Relaxed crystal structures

Rb2PtBr6 (Fm-3m), relaxed in PBE:
{"group": "Fm-3m", "cell": {"a": 10.759}, "sites": [["Rb", "8c", 0.25, 0.25, 0.25], ["Pt", "4a", 0, 0, 0], ["Br", "24e", 0.2329, 0, 0]]}

Rb2HgO2 (I4/mmm), relaxed in PBE:
{"group": "I4/mmm", "cell": {"a": 4.245, "c": 14.336}, "sites": [["Rb", "4e", 0, 0, 0.3338], ["Hg", "2a", 0, 0, 0], ["O", "4e", 0, 0, 0.1384]]}

Rb2PbO3 (Cmc21), relaxed in PBE:
{"group": "Cmc2_1", "cell": {"a": 11.18, "b": 7.48, "c": 6.154}, "sites": [["Rb", "8b", 0.1618, 0.6411, 0.25], ["Pb", "4a", 0, 0.0928, 0.2832], ["O", "8b", 0.1285, 0.0254, 1.0217], ["O", "4a", 0, 0.3604, 0.3619]]}

RbTaN2 (I-42d), relaxed in PBE:
{"group": "I-42d", "cell": {"a": 6.056, "c": 8.811}, "sites": [["Rb", "4b", 0, 0, 0.5], ["Ta", "4a", 0, 0, 0], ["N", "8d", 0.0863, 0.25, 0.125]]}

RbVN2 (I-42d), relaxed in PBE:
{"group": "I-42d", "cell": {"a": 5.824, "c": 8.282}, "sites": [["Rb", "4b", 0, 0, 0.5], ["V", "4a", 0, 0, 0], ["N", "8d", 0.0428, 0.25, 0.125]]}

RbNbN2 (I-42d), relaxed in PBE:
{"group": "I-42d", "cell": {"a": 6.047, "c": 8.78}, "sites": [["Rb", "4b", 0, 0, 0.5], ["Nb", "4a", 0, 0, 0], ["N", "8d", 0.0889, 0.25, 0.125]]}

Rb2TiMoN4 (I-4), relaxed in PBE:
{"group": "I-4", "cell": {"a": 5.955, "c": 8.565}, "sites": [["Rb", "2b", 0, 0, 0.5], ["Rb", "2d", 0, 0.5, 0.75], ["Ti", "2a", 0, 0, 0], ["Mo", "2c", 0, 0.5, 0.25], ["N", "8g", 0.075, 0.2543, 0.1263]]}

RbMgP (P4/nmm), relaxed in PBE:
{"group": "P4/nmm", "origin": 2, "cell": {"a": 4.518, "c": 8.05}, "sites": [["Rb", "2c", 0.25, 0.25, 0.6462], ["Mg", "2a", 0.75, 0.25, 0], ["P", "2c", 0.25, 0.25, 0.1739]]}

Rb2AuP (Cmcm), relaxed in PBE:
{"group": "Cmcm", "cell": {"a": 10.402, "b": 7.544, "c": 6.668}, "sites": [["Rb", "8g", 0.1723, 0.6468, 0.25], ["Au", "4a", 0, 0, 0], ["P", "4c", 0, 0.2318, 0.25]]}
